Relaxed structures: Pnma YScO3(100) on R-3c LaAlO3(10-14)

1 cell of YScO3(100) on 1 of LaAlO3(10-14), with [001] along [1-210]; the film is strained by −1.2% and −4.2% in the plane and +2.1% along its normal. The learned potential PET-MAD placed the film on the substrate, for up to three pairs of terminations. DFT then relaxed up to 6 Å on each side of the interface, with the rest of the substrate held and the rest of the film rigid, and the same atoms of each slab alone.

The interface (14 Al, 14 La, 84 O, 14 Sc and 14 Y atoms), relaxed in r2SCAN+rVV10:
140
Lattice="5.3496 0 0 0 7.5583 0 0 0 51.2" pbc="T T F"
O 4.331 3.742 6.537
O 4.316 7.544 6.58
O 2.484 1.871 7.445
La 5.292 1.87 7.538
O 2.603 5.635 7.504
La 5.268 5.641 7.502
Al 2.841 3.738 7.627
Al 2.821 7.549 7.649
O 1.249 7.492 8.726
O 1.307 3.794 8.803
O 3.873 0.053 9.12
O 3.935 3.668 9.053
Al 5.344 3.751 10.243
La 2.647 5.626 10.241
O 5.26 5.645 10.224
Al 0.007 7.535 10.242
O 0.126 1.863 10.263
La 2.646 1.879 10.288
O 1.434 7.44 11.484
O 4.011 3.67 11.598
O 1.331 3.849 11.587
O 4.123 0.06 11.705
La 0 1.868 12.918
O 2.524 1.868 12.918
Al 2.675 3.758 12.918
La 0 5.647 12.918
O 2.825 5.647 12.918
Al 2.675 7.537 12.918
O 4.087 3.655 14.178
O 1.262 7.434 14.178
O 3.937 0.089 14.328
O 1.413 3.868 14.328
O 0.15 1.875 15.588
La 2.675 1.875 15.588
Al 0 3.765 15.588
La 2.675 5.654 15.588
O 5.199 5.654 15.588
Al 0 7.544 15.588
O 3.937 3.662 16.848
O 1.413 7.441 16.848
O 4.087 0.096 16.998
O 1.262 3.875 16.998
La 0 1.882 18.258
O 2.524 1.882 18.258
Al 2.675 3.772 18.258
La 0 5.662 18.258
O 2.825 5.662 18.258
Al 2.675 7.551 18.258
O 4.092 3.656 19.511
O 3.987 0.118 19.611
O 1.311 7.435 19.582
O 1.413 3.895 19.683
O 0.191 1.888 20.917
La 2.676 1.883 20.901
Al 5.345 3.798 20.93
O 5.164 5.666 20.927
Al 5.327 7.537 20.929
La 2.675 5.673 20.965
O 3.959 0.169 22.216
O 3.913 3.609 22.159
O 1.291 7.396 22.348
O 1.246 3.95 22.401
La 5.334 1.89 23.446
O 2.98 5.67 23.511
Al 2.702 3.821 23.642
Al 2.71 7.524 23.646
O 2.359 1.893 23.653
La 0.025 5.678 23.696
O 4.12 0.379 24.811
O 4.137 3.421 24.783
O 1.605 4.104 25.214
O 1.587 7.241 25.194
Y 2.716 1.898 26.008
O 4.647 5.674 26.142
Sc 5.287 3.807 26.457
Sc 5.283 7.541 26.462
O 0.61 1.895 26.679
Y 2.552 5.675 26.713
O 3.617 3.287 27.55
O 3.615 0.508 27.555
O 0.952 4.271 28.209
O 0.953 7.076 28.209
Y 5.201 1.896 28.908
O 3.332 5.674 28.911
Sc 2.626 3.794 29.309
Sc 2.626 7.555 29.311
O 1.918 1.896 29.646
Y 0.029 5.674 29.718
O 4.318 0.481 30.417
O 4.317 3.312 30.416
O 1.638 4.264 31.12
O 1.639 7.085 31.12
Y 2.703 1.896 31.811
O 4.591 5.675 31.88
Sc 5.293 0.007 32.222
Sc 5.294 3.784 32.222
O 0.648 1.896 32.566
Y 2.534 5.675 32.634
O 3.601 0.486 33.326
O 3.6 3.305 33.326
O 0.924 4.262 34.038
O 0.926 7.085 34.037
Y 5.21 1.896 34.729
O 3.323 5.675 34.797
Sc 2.62 0.006 35.14
Sc 2.619 3.785 35.139
O 1.916 1.895 35.484
Y 0.029 5.675 35.551
O 4.313 0.486 36.243
O 4.313 3.305 36.244
O 1.638 4.264 36.955
O 1.639 7.085 36.955
Y 2.703 1.896 37.646
O 4.591 5.675 37.714
Sc 5.293 0.007 38.057
Sc 5.294 3.784 38.057
O 0.648 1.896 38.401
Y 2.534 5.675 38.469
O 3.601 0.486 39.161
O 3.6 3.305 39.161
O 0.931 4.272 39.836
O 0.933 7.076 39.835
Y 5.193 1.897 40.535
O 3.303 5.675 40.69
Sc 2.584 0.022 40.969
Sc 2.584 3.769 40.969
O 1.882 1.896 41.343
Y 0.068 5.675 41.394
O 4.304 0.474 42.035
O 4.303 3.317 42.036
O 1.532 4.27 42.704
O 1.532 7.079 42.703
Y 2.557 1.898 43.599
O 4.816 5.677 43.687
Sc 5.139 0.132 43.816
Sc 5.138 3.662 43.817
Y 2.689 5.676 44.065
O 0.561 1.897 44.339
O 3.346 0.159 44.706
O 3.347 3.634 44.708

The strained slab of Pnma YScO3(100) alone (42 O, 14 Sc and 14 Y atoms), relaxed in r2SCAN+rVV10:
70
Lattice="5.3496 0 0 0 7.5583 0 0 0 33.6" pbc="T T F"
O 1.883 3.939 7.235
O 1.883 7.41 7.233
O 4.669 5.674 7.604
Y 2.544 1.895 7.862
Sc 0.094 3.91 8.119
Sc 0.094 7.437 8.118
O 0.407 1.895 8.236
Y 2.674 5.676 8.348
O 3.701 0.486 9.228
O 3.701 3.301 9.229
O 0.931 4.249 9.903
O 0.933 7.095 9.9
Y 5.169 1.895 10.539
O 3.354 5.673 10.601
Sc 2.651 3.8 10.969
Sc 2.651 7.547 10.97
O 1.933 1.894 11.238
Y 0.044 5.674 11.409
O 4.308 0.49 12.097
O 4.307 3.297 12.098
O 1.637 4.263 12.781
O 1.637 7.084 12.781
Y 2.702 1.894 13.472
O 4.589 5.673 13.541
Sc 5.292 0.005 13.883
Sc 5.292 3.783 13.883
O 0.646 1.894 14.227
Y 2.533 5.674 14.295
O 3.599 0.485 14.987
O 3.598 3.304 14.987
O 0.922 4.261 15.699
O 0.925 7.083 15.698
Y 5.208 1.895 16.39
O 3.321 5.673 16.458
Sc 2.618 0.005 16.801
Sc 2.618 3.784 16.801
O 1.914 1.894 17.145
Y 0.028 5.673 17.212
O 4.312 0.485 17.904
O 4.311 3.304 17.905
O 1.637 4.263 18.616
O 1.637 7.084 18.616
Y 2.702 1.894 19.307
O 4.589 5.673 19.376
Sc 5.292 0.005 19.718
Sc 5.292 3.783 19.718
O 0.646 1.894 20.062
Y 2.533 5.674 20.13
O 3.599 0.485 20.822
O 3.598 3.304 20.822
O 0.929 4.27 21.497
O 0.931 7.075 21.496
Y 5.191 1.896 22.196
O 3.301 5.674 22.351
Sc 2.583 0.021 22.631
Sc 2.583 3.768 22.63
O 1.881 1.895 23.004
Y 0.067 5.674 23.055
O 4.302 0.472 23.696
O 4.302 3.316 23.697
O 1.53 4.269 24.366
O 1.531 7.078 24.365
Y 2.555 1.897 25.26
O 4.815 5.676 25.348
Sc 5.137 0.131 25.477
Sc 5.136 3.66 25.478
Y 2.687 5.675 25.726
O 0.559 1.896 26
O 3.345 0.158 26.367
O 3.346 3.632 26.369

The interface (14 Al, 14 La, 84 O, 14 Sc and 14 Y atoms), relaxed in r2SCAN+rVV10:
140
Lattice="5.3496 0 0 0 7.5583 0 0 0 51.2" pbc="T T F"
O 1.676 3.75 6.548
O 3.669 7.53 6.55
O 0.037 1.844 7.522
La 2.666 1.843 7.498
La 2.683 5.625 7.498
O 5.315 5.625 7.52
Al 0.211 3.741 7.639
Al 5.137 7.52 7.64
O 3.907 3.704 8.649
O 1.441 7.483 8.654
O 4.159 0.001 9.15
O 1.188 3.781 9.148
O 2.598 1.855 10.226
Al 2.676 3.744 10.231
O 2.753 5.633 10.227
Al 2.672 7.523 10.232
La 0.007 1.851 10.253
La 5.341 5.63 10.253
O 4.128 3.674 11.445
O 1.222 7.453 11.446
O 3.88 0.045 11.713
O 1.469 3.824 11.713
O 0.15 1.861 12.907
La 2.675 1.861 12.907
Al 0 3.75 12.907
La 2.675 5.64 12.907
O 5.199 5.64 12.907
Al 0 7.53 12.907
O 3.937 3.647 14.167
O 1.413 7.427 14.167
O 4.087 0.081 14.317
O 1.262 3.861 14.317
La 0 1.868 15.577
O 2.524 1.868 15.577
Al 2.675 3.758 15.577
La 0 5.647 15.577
O 2.825 5.647 15.577
Al 2.675 7.537 15.577
O 4.087 3.655 16.837
O 1.262 7.434 16.837
O 3.937 0.089 16.987
O 1.413 3.868 16.987
O 0.15 1.875 18.247
La 2.675 1.875 18.247
Al 0 3.765 18.247
La 2.675 5.654 18.247
O 5.199 5.654 18.247
Al 0 7.544 18.247
O 1.418 7.428 19.499
O 3.985 3.649 19.57
O 1.312 3.889 19.6
O 4.089 0.108 19.672
Al 2.67 0.012 20.919
O 2.489 1.879 20.916
Al 2.653 3.75 20.918
La 0.001 5.655 20.89
O 2.866 5.66 20.906
La 0 1.887 20.954
O 1.237 7.38 22.148
O 1.285 3.941 22.205
O 3.967 3.61 22.337
O 3.921 0.163 22.391
La 2.659 5.662 23.435
O 0.305 1.884 23.5
Al 0.028 0.035 23.632
Al 0.036 3.737 23.635
O 5.034 5.665 23.642
La 2.7 1.892 23.684
O 1.446 4.151 24.8
O 1.462 7.193 24.772
O 4.281 0.318 25.203
O 4.262 3.455 25.183
Y 0.042 5.67 25.997
O 1.973 1.887 26.131
Sc 2.613 0.021 26.446
Sc 2.609 3.755 26.451
Y 5.227 1.889 26.703
O 3.285 5.667 26.668
O 0.941 4.28 27.544
O 0.943 7.059 27.539
O 3.628 0.485 28.197
O 3.629 3.29 28.198
O 0.658 1.888 28.9
Y 2.527 5.668 28.897
Sc 5.302 0.008 29.299
Sc 5.302 3.769 29.3
O 4.593 5.668 29.635
Y 2.705 1.888 29.707
O 1.644 4.253 30.407
O 1.643 7.084 30.406
O 4.314 0.478 31.109
O 4.314 3.299 31.109
Y 0.029 5.668 31.8
O 1.917 1.888 31.869
Sc 2.619 3.779 32.211
Sc 2.62 7.556 32.211
Y 5.21 1.889 32.623
O 3.323 5.668 32.555
O 0.927 4.258 33.315
O 0.926 7.077 33.315
O 3.599 0.476 34.027
O 3.602 3.299 34.026
Y 2.536 5.668 34.718
O 0.649 1.888 34.786
Sc 5.295 3.778 35.13
Sc 5.295 7.557 35.129
Y 2.705 1.889 35.54
O 4.591 5.667 35.473
O 1.639 4.258 36.232
O 1.639 7.077 36.233
O 4.314 0.478 36.944
O 4.314 3.299 36.944
Y 0.029 5.668 37.636
O 1.917 1.888 37.704
Sc 2.619 3.779 38.046
Sc 2.62 7.556 38.046
O 3.323 5.668 38.39
Y 5.21 1.889 38.458
O 0.927 4.258 39.15
O 0.926 7.077 39.15
O 3.606 0.485 39.825
O 3.608 3.29 39.824
Y 2.519 5.669 40.524
O 0.628 1.889 40.679
Sc 5.26 3.795 40.959
Sc 5.26 7.541 40.958
O 4.558 5.668 41.332
Y 2.744 1.889 41.383
O 1.63 4.246 42.024
O 1.629 7.089 42.025
O 4.207 0.484 42.694
O 4.208 3.293 42.693
Y 5.233 5.67 43.588
O 2.142 1.891 43.677
Sc 2.465 3.904 43.805
Sc 2.464 7.434 43.806
Y 0.015 1.89 44.054
O 3.237 5.67 44.328
O 0.672 3.931 44.695
O 0.673 7.406 44.697

The interface (14 Al, 14 La, 84 O, 14 Sc and 14 Y atoms), relaxed in r2SCAN+rVV10:
140
Lattice="5.3496 0 0 0 7.5583 0 0 0 51.2" pbc="T T F"
O 3.652 3.746 6.546
O 1.693 7.523 6.544
O 0.055 1.879 7.507
La 2.665 1.887 7.511
La 2.684 5.663 7.511
O 5.296 5.656 7.509
Al 5.129 3.759 7.631
Al 0.22 7.539 7.631
O 3.93 0.034 8.688
O 1.417 3.813 8.694
O 4.14 3.696 9.12
O 1.208 7.476 9.12
O 2.571 1.865 10.237
Al 2.689 3.753 10.243
O 2.78 5.645 10.236
Al 2.66 7.532 10.242
La 0.002 1.863 10.259
La 5.347 5.641 10.26
O 4.055 0.058 11.533
O 1.296 3.838 11.535
O 3.959 3.661 11.643
O 1.392 7.439 11.644
O 0.15 1.861 12.918
La 2.675 1.861 12.918
Al 0 3.75 12.918
La 2.675 5.64 12.918
O 5.199 5.64 12.918
Al 0 7.53 12.918
O 3.937 3.647 14.177
O 1.413 7.427 14.177
O 4.087 0.081 14.328
O 1.262 3.861 14.328
La 0 1.868 15.587
O 2.524 1.868 15.587
Al 2.675 3.758 15.587
La 0 5.647 15.587
O 2.825 5.647 15.587
Al 2.675 7.537 15.587
O 4.087 3.655 16.847
O 1.262 7.434 16.847
O 3.937 0.089 16.997
O 1.413 3.868 16.997
O 0.15 1.875 18.257
La 2.675 1.875 18.257
Al 0 3.765 18.257
La 2.675 5.654 18.257
O 5.199 5.654 18.257
Al 0 7.544 18.257
O 1.43 7.513 19.499
O 3.981 3.737 19.572
O 1.302 3.794 19.617
O 4.105 0.009 19.691
O 2.747 1.873 20.913
La 5.348 1.894 20.909
Al 2.656 3.786 20.925
O 2.617 5.654 20.93
Al 2.673 7.522 20.927
La 0.006 5.659 20.957
O 1.226 0.112 22.147
O 1.293 3.64 22.221
O 3.979 3.884 22.336
O 3.913 7.409 22.407
La 2.658 1.875 23.439
O 0.279 5.652 23.51
O 5.051 1.87 23.646
Al 0.036 3.8 23.645
Al 0.024 7.5 23.639
La 2.697 5.642 23.681
O 1.469 0.338 24.771
O 1.446 3.385 24.808
O 4.259 4.076 25.188
O 4.284 7.223 25.215
Y 0.041 1.863 26.003
O 1.973 5.647 26.131
Sc 2.609 3.78 26.457
Sc 2.614 7.513 26.451
O 3.284 1.868 26.674
Y 5.228 5.649 26.706
O 0.94 0.471 27.541
O 0.942 3.251 27.552
O 3.629 4.245 28.203
O 3.625 7.051 28.204
Y 2.526 1.865 28.902
O 0.658 5.646 28.904
Sc 5.301 3.765 29.305
Sc 5.3 7.526 29.304
O 4.593 1.866 29.639
Y 2.704 5.646 29.713
O 1.642 0.45 30.41
O 1.643 3.281 30.412
O 4.313 4.235 31.114
O 4.313 7.056 31.114
Y 0.028 1.867 31.806
O 1.915 5.645 31.874
Sc 2.619 3.755 32.217
Sc 2.618 7.536 32.216
O 3.322 1.866 32.56
Y 5.209 5.646 32.628
O 0.926 0.457 33.32
O 0.925 3.276 33.32
O 3.598 4.233 34.033
O 3.601 7.056 34.031
Y 2.535 1.867 34.723
O 0.648 5.645 34.791
Sc 5.294 3.756 35.134
Sc 5.294 7.535 35.135
O 4.59 1.866 35.478
Y 2.704 5.646 35.546
O 1.638 0.457 36.238
O 1.638 3.276 36.238
O 4.313 4.235 36.949
O 4.313 7.056 36.949
Y 0.028 1.867 37.641
O 1.915 5.645 37.709
Sc 2.619 3.755 38.051
Sc 2.618 7.536 38.051
O 3.322 1.866 38.395
Y 5.209 5.646 38.463
O 0.926 0.457 39.155
O 0.925 3.276 39.155
O 3.605 4.242 39.83
O 3.607 7.047 39.829
Y 2.518 1.868 40.529
O 0.627 5.646 40.684
Sc 5.259 3.74 40.964
Sc 5.259 7.551 40.964
O 4.557 1.867 41.337
Y 2.743 5.646 41.389
O 1.629 0.445 42.029
O 1.628 3.288 42.03
O 4.206 4.241 42.699
O 4.207 7.05 42.698
Y 5.232 1.869 43.594
O 2.141 5.648 43.682
Sc 2.464 0.103 43.81
Sc 2.463 3.633 43.812
Y 0.014 5.647 44.06
O 3.236 1.868 44.333
O 0.671 0.13 44.7
O 0.672 3.604 44.702
